Relaxed surfaces of CuSn2Sb3 (Cc)

Miller indices refer to the conventional cell with roughly a = 7.9 Å, b = 13.6 Å, c = 7.8 Å, beta = 110.0°. A slab's termination, or an adsorbate's site, needn't be the most stable one. Unless it was free, the lattice is the bulk crystal's, which may come from another functional.

A (11-1) slab with C added as an adsorbate (1 C, 4 Cu, 12 Sb and 8 Sn atoms), relaxed in RPBE with the first 16 atoms held:
25
Lattice="7.9316 0 0 2.6345 8.7531 0 0 0 24.7313" pbc="T T F"
Sb 5.325 2.204 5.813
Sb 7.212 8.124 5.905
Cu 3.458 3.547 6.925
Sn 4.57 8.116 7.042
Sb 1.598 2.072 7.929
Sb 3.107 5.852 8.035
Sn 6.666 2.581 8.349
Sn 8.318 7.002 8.423
Sb 6.691 5.057 9.989
Sb 5.704 0.581 10.151
Cu 4.256 5.881 10.41
Sn 2.89 1.341 10.472
Sb 3.06 3.974 11.759
Sb 4.003 8.032 11.826
Cu 6.979 0.288 12.405
Sn 8.2 4.516 12.443
Sb 8.439 7.098 13.801
Sb 6.876 2.43 13.907
Sn 4.215 3.518 14.439
Sn 5.467 7.909 14.361
C 9.506 6.142 15.381
Cu 0.861 2.339 15.556
Sb 3.644 6.046 15.919
Sb 3.139 1.45 16.172
Sn 8.596 4.706 16.67

A (11-1) slab with C added as an adsorbate (1 C, 4 Cu, 12 Sb and 8 Sn atoms), relaxed in RPBE with the first 16 atoms held:
25
Lattice="7.9316 0 0 2.6345 8.7531 0 0 0 24.7313" pbc="T T F"
Sb 3.108 1.365 6.099
Sb 4.239 5.76 6.206
Sn 9.27 5.295 6.307
Cu 0.972 2.612 6.677
Sn 4.257 3.368 7.835
Sn 5.458 7.822 7.898
Sb 6.973 2.385 8.319
Sb 8.299 7.124 8.453
Cu 6.979 0.288 9.827
Sn 8.2 4.516 9.788
Sb 4.003 8.032 10.405
Sb 3.06 3.974 10.472
Sn 2.89 1.341 11.759
Cu 4.256 5.881 11.821
Sb 5.704 0.581 12.08
Sb 6.691 5.057 12.243
Sn 6.757 2.606 13.83
Sn 8.144 7.014 13.884
Sb 2.806 5.399 14.121
Sb 1.541 1.63 14.312
Sn 4.658 7.483 14.607
Cu 3.402 3.127 15.345
C 6.671 7.706 15.337
Sb 5.727 2.876 16.47
Sb 3.955 0.612 16.648

A (11-1) slab with C added as an adsorbate (1 C, 4 Cu, 12 Sb and 8 Sn atoms), relaxed in RPBE with the first 16 atoms held:
25
Lattice="7.9316 0 0 2.6345 8.7531 0 0 0 24.7313" pbc="T T F"
Sb 5.325 2.204 5.813
Sb 7.212 8.124 5.905
Cu 3.458 3.547 6.925
Sn 4.57 8.116 7.042
Sb 1.598 2.072 7.929
Sb 3.107 5.852 8.035
Sn 6.666 2.581 8.349
Sn 8.318 7.002 8.423
Sb 6.691 5.057 9.989
Sb 5.704 0.581 10.151
Cu 4.256 5.881 10.41
Sn 2.89 1.341 10.472
Sb 3.06 3.974 11.759
Sb 4.003 8.032 11.826
Cu 6.979 0.288 12.405
Sn 8.2 4.516 12.443
Sb 6.704 2.374 13.826
Sb 8.535 7.036 13.872
Sn 5.718 8.072 14.278
Sn 4.318 3.949 14.403
Cu 8.786 3.047 15.001
C 2.657 3.346 15.69
Sb 4.702 6.139 16.16
Sb 2.371 1.39 16.393
Sn 1.806 5.445 16.47

A (11-1) slab (4 Cu, 12 Sb and 8 Sn atoms), relaxed in RPBE with the first 16 atoms held:
24
Lattice="7.9316 0 0 2.6345 8.7531 0 0 0 24.7313" pbc="T T F"
Sb 5.325 2.204 5.813
Sb 7.212 8.124 5.905
Cu 3.458 3.547 6.925
Sn 4.57 8.116 7.042
Sb 1.598 2.072 7.929
Sb 3.107 5.852 8.035
Sn 6.666 2.581 8.349
Sn 8.318 7.002 8.423
Sb 6.691 5.057 9.989
Sb 5.704 0.581 10.151
Cu 4.256 5.881 10.41
Sn 2.89 1.341 10.472
Sb 3.06 3.974 11.759
Sb 4.003 8.032 11.826
Cu 6.979 0.288 12.405
Sn 8.2 4.516 12.443
Sb 8.293 7.123 13.783
Sb 6.974 2.388 13.916
Sn 5.453 7.817 14.336
Sn 4.257 3.363 14.393
Cu 0.978 2.595 15.556
Sn 9.244 5.291 15.934
Sb 4.219 5.756 16.016
Sb 3.117 1.359 16.135

A (100) slab (4 Cu, 12 Sb and 8 Sn atoms), relaxed in RPBE with the first 12 atoms held:
24
Lattice="7.9383 0 0 0 13.7332 0 0 0 19.3028" pbc="T T F"
Sb 6.464 0.926 7.988
Sb 2.495 12.808 7.988
Sb 2.713 3.243 8.092
Sb 6.682 10.49 8.092
Sb 6.559 5.729 8.425
Sb 2.59 8.004 8.425
Sn 6.551 1.127 10.877
Sn 2.582 12.606 10.877
Sn 2.539 3.494 10.998
Cu 6.603 5.767 11.049
Cu 2.634 7.966 11.049
Sn 6.508 10.239 10.998
Sn 3.935 5.738 6.993
Sn 7.904 7.995 6.993
Sn 7.86 3.402 7.133
Sn 3.891 10.331 7.133
Cu 3.975 1.093 7.737
Cu 0.006 12.64 7.737
Sb 1.16 5.969 11.516
Sb 5.129 7.764 11.516
Sb 5.325 3.607 11.876
Sb 1.355 10.126 11.876
Sb 1.233 1.143 12.209
Sb 5.203 12.591 12.209

A (100) slab (4 Cu, 12 Sb and 8 Sn atoms), relaxed in RPBE with the first 12 atoms held:
24
Lattice="7.9383 0 0 0 13.7332 0 0 0 19.3028" pbc="T T F"
Sn 3.935 5.738 5.743
Sn 7.904 7.995 5.743
Sn 7.86 3.402 5.883
Sn 3.891 10.331 5.883
Cu 3.975 1.093 6.487
Cu 0.006 12.64 6.487
Sb 6.464 0.926 6.738
Sb 2.495 12.808 6.738
Sb 2.713 3.243 6.842
Sb 6.682 10.49 6.842
Sb 6.559 5.729 7.175
Sb 2.59 8.004 7.175
Sn 6.533 1.136 9.643
Sn 2.564 12.597 9.643
Sn 2.609 3.46 9.758
Cu 6.573 5.597 9.789
Cu 2.604 8.136 9.789
Sn 6.578 10.273 9.758
Sb 1.184 5.999 10.097
Sb 5.153 7.734 10.097
Sb 5.33 3.536 10.805
Sb 1.361 10.197 10.805
Sb 1.232 1.147 10.957
Sb 5.202 12.587 10.957

A (11-1) slab with O added as an adsorbate (4 Cu, 1 O, 12 Sb and 8 Sn atoms), relaxed in RPBE with the first 16 atoms held:
25
Lattice="7.9316 0 0 2.6345 8.7531 0 0 0 24.7313" pbc="T T F"
Sb 5.325 2.204 5.813
Sb 7.212 8.124 5.905
Cu 3.458 3.547 6.925
Sn 4.57 8.116 7.042
Sb 1.598 2.072 7.929
Sb 3.107 5.852 8.035
Sn 6.666 2.581 8.349
Sn 8.318 7.002 8.423
Sb 6.691 5.057 9.989
Sb 5.704 0.581 10.151
Cu 4.256 5.881 10.41
Sn 2.89 1.341 10.472
Sb 3.06 3.974 11.759
Sb 4.003 8.032 11.826
Cu 6.979 0.288 12.405
Sn 8.2 4.516 12.443
Sb 6.914 2.417 13.902
Sb 8.365 7.036 13.869
Sn 5.589 7.863 14.249
Sn 4.236 3.451 14.411
Cu 0.939 2.403 15.533
Sb 3.174 1.362 16.085
Sb 4.534 5.846 16.117
Sn 8.203 4.961 16.168
O 6.298 5.248 16.825

A (11-1) slab with O added as an adsorbate (4 Cu, 1 O, 12 Sb and 8 Sn atoms), relaxed in RPBE with the first 16 atoms held:
25
Lattice="7.9316 0 0 2.6345 8.7531 0 0 0 24.7313" pbc="T T F"
Sb 5.325 2.204 5.813
Sb 7.212 8.124 5.905
Cu 3.458 3.547 6.925
Sn 4.57 8.116 7.042
Sb 1.598 2.072 7.929
Sb 3.107 5.852 8.035
Sn 6.666 2.581 8.349
Sn 8.318 7.002 8.423
Sb 6.691 5.057 9.989
Sb 5.704 0.581 10.151
Cu 4.256 5.881 10.41
Sn 2.89 1.341 10.472
Sb 3.06 3.974 11.759
Sb 4.003 8.032 11.826
Cu 6.979 0.288 12.405
Sn 8.2 4.516 12.443
Sb 8.266 7.104 13.748
Sb 6.981 2.411 13.898
Sn 5.419 7.723 14.346
Sn 4.256 3.323 14.388
Cu 8.572 2.679 15.808
Sb 4.101 5.685 16.027
Sn 9.082 5.397 16.058
Sb 3.495 1.169 16.272
O 1.857 1.965 17.002

A (11-1) slab (4 Cu, 12 Sb and 8 Sn atoms), relaxed in RPBE with the first 16 atoms held:
24
Lattice="7.9316 0 0 2.6345 8.7531 0 0 0 24.7313" pbc="T T F"
Sb 5.325 2.204 5.813
Sb 7.212 8.124 5.905
Cu 3.458 3.547 6.925
Sn 4.57 8.116 7.042
Sb 1.598 2.072 7.929
Sb 3.107 5.852 8.035
Sn 6.666 2.581 8.349
Sn 8.318 7.002 8.423
Sb 6.691 5.057 9.989
Sb 5.704 0.581 10.151
Cu 4.256 5.881 10.41
Sn 2.89 1.341 10.472
Sb 3.06 3.974 11.759
Sb 4.003 8.032 11.826
Cu 6.979 0.288 12.405
Sn 8.2 4.516 12.443
Sb 6.894 2.401 13.88
Sb 8.344 7.064 13.853
Sn 5.575 7.904 14.265
Sn 4.237 3.475 14.42
Cu 0.856 2.633 15.582
Sn 7.635 5.004 16.029
Sb 3.044 1.453 16.095
Sb 4.731 5.788 16.098

A (11-1) slab with CO added as an adsorbate (1 C, 4 Cu, 1 O, 12 Sb and 8 Sn atoms), relaxed in RPBE with the first 16 atoms held:
26
Lattice="7.9316 0 0 2.6345 8.7531 0 0 0 24.7313" pbc="T T F"
Sb 5.325 2.204 5.813
Sb 7.212 8.124 5.905
Cu 3.458 3.547 6.925
Sn 4.57 8.116 7.042
Sb 1.598 2.072 7.929
Sb 3.107 5.852 8.035
Sn 6.666 2.581 8.349
Sn 8.318 7.002 8.423
Sb 6.691 5.057 9.989
Sb 5.704 0.581 10.151
Cu 4.256 5.881 10.41
Sn 2.89 1.341 10.472
Sb 3.06 3.974 11.759
Sb 4.003 8.032 11.826
Cu 6.979 0.288 12.405
Sn 8.2 4.516 12.443
Sb 6.966 2.385 13.928
Sb 8.338 7.064 13.857
Sn 5.561 7.9 14.267
Sn 4.278 3.439 14.388
Sb 2.966 1.482 16.034
Sn 7.638 4.958 15.989
Cu 8.426 2.348 16.123
Sb 4.753 5.757 16.083
C 7.575 1.755 17.682
O 7.167 1.346 18.678

A (11-1) slab with CO added as an adsorbate (1 C, 4 Cu, 1 O, 12 Sb and 8 Sn atoms), relaxed in RPBE with the first 16 atoms held:
26
Lattice="7.9316 0 0 2.6345 8.7531 0 0 0 24.7313" pbc="T T F"
Sb 3.108 1.365 6.099
Sb 4.239 5.76 6.206
Sn 9.27 5.295 6.307
Cu 0.972 2.612 6.677
Sn 4.257 3.368 7.835
Sn 5.458 7.822 7.898
Sb 6.973 2.385 8.319
Sb 8.299 7.124 8.453
Cu 6.979 0.288 9.827
Sn 8.2 4.516 9.788
Sb 4.003 8.032 10.405
Sb 3.06 3.974 10.472
Sn 2.89 1.341 11.759
Cu 4.256 5.881 11.821
Sb 5.704 0.581 12.08
Sb 6.691 5.057 12.243
Sn 6.88 2.655 13.848
Sn 8.191 6.926 13.809
Sb 2.805 5.567 14.017
Sb 1.782 1.842 14.416
Sn 4.429 7.672 14.958
Cu 3.128 3.732 15.843
Sb 5.747 3.688 16.31
Sb 6.657 6.453 16.314
C 2.306 3.854 17.521
O 1.947 3.925 18.613

A (11-1) slab with CO added as an adsorbate (1 C, 4 Cu, 1 O, 12 Sb and 8 Sn atoms), relaxed in RPBE with the first 16 atoms held:
26
Lattice="7.9316 0 0 2.6345 8.7531 0 0 0 24.7313" pbc="T T F"
Sb 5.325 2.204 5.813
Sb 7.212 8.124 5.905
Cu 3.458 3.547 6.925
Sn 4.57 8.116 7.042
Sb 1.598 2.072 7.929
Sb 3.107 5.852 8.035
Sn 6.666 2.581 8.349
Sn 8.318 7.002 8.423
Sb 6.691 5.057 9.989
Sb 5.704 0.581 10.151
Cu 4.256 5.881 10.41
Sn 2.89 1.341 10.472
Sb 3.06 3.974 11.759
Sb 4.003 8.032 11.826
Cu 6.979 0.288 12.405
Sn 8.2 4.516 12.443
Sb 8.299 7.127 13.794
Sb 7.067 2.362 13.964
Sn 4.329 3.318 14.345
Sn 5.438 7.844 14.342
Sn 9.391 5.203 15.798
Sb 4.313 5.712 16.019
Sb 2.961 1.457 16.062
Cu 8.545 2.671 16.101
C 7.648 2.377 17.71
O 7.13 2.158 18.715

A (11-1) slab (4 Cu, 12 Sb and 8 Sn atoms), relaxed in RPBE with the first 16 atoms held:
24
Lattice="7.9316 0 0 2.6345 8.7531 0 0 0 24.7313" pbc="T T F"
Sb 3.108 1.365 6.099
Sb 4.239 5.76 6.206
Sn 9.27 5.295 6.307
Cu 0.972 2.612 6.677
Sn 4.257 3.368 7.835
Sn 5.458 7.822 7.898
Sb 6.973 2.385 8.319
Sb 8.299 7.124 8.453
Cu 6.979 0.288 9.827
Sn 8.2 4.516 9.788
Sb 4.003 8.032 10.405
Sb 3.06 3.974 10.472
Sn 2.89 1.341 11.759
Cu 4.256 5.881 11.821
Sb 5.704 0.581 12.08
Sb 6.691 5.057 12.243
Sn 8.149 6.939 13.817
Sn 6.881 2.657 13.865
Sb 2.778 5.613 13.991
Sb 1.782 1.812 14.424
Sn 4.416 7.657 15.003
Cu 3.534 3.529 15.292
Sb 6.668 6.457 16.336
Sb 5.837 3.651 16.383
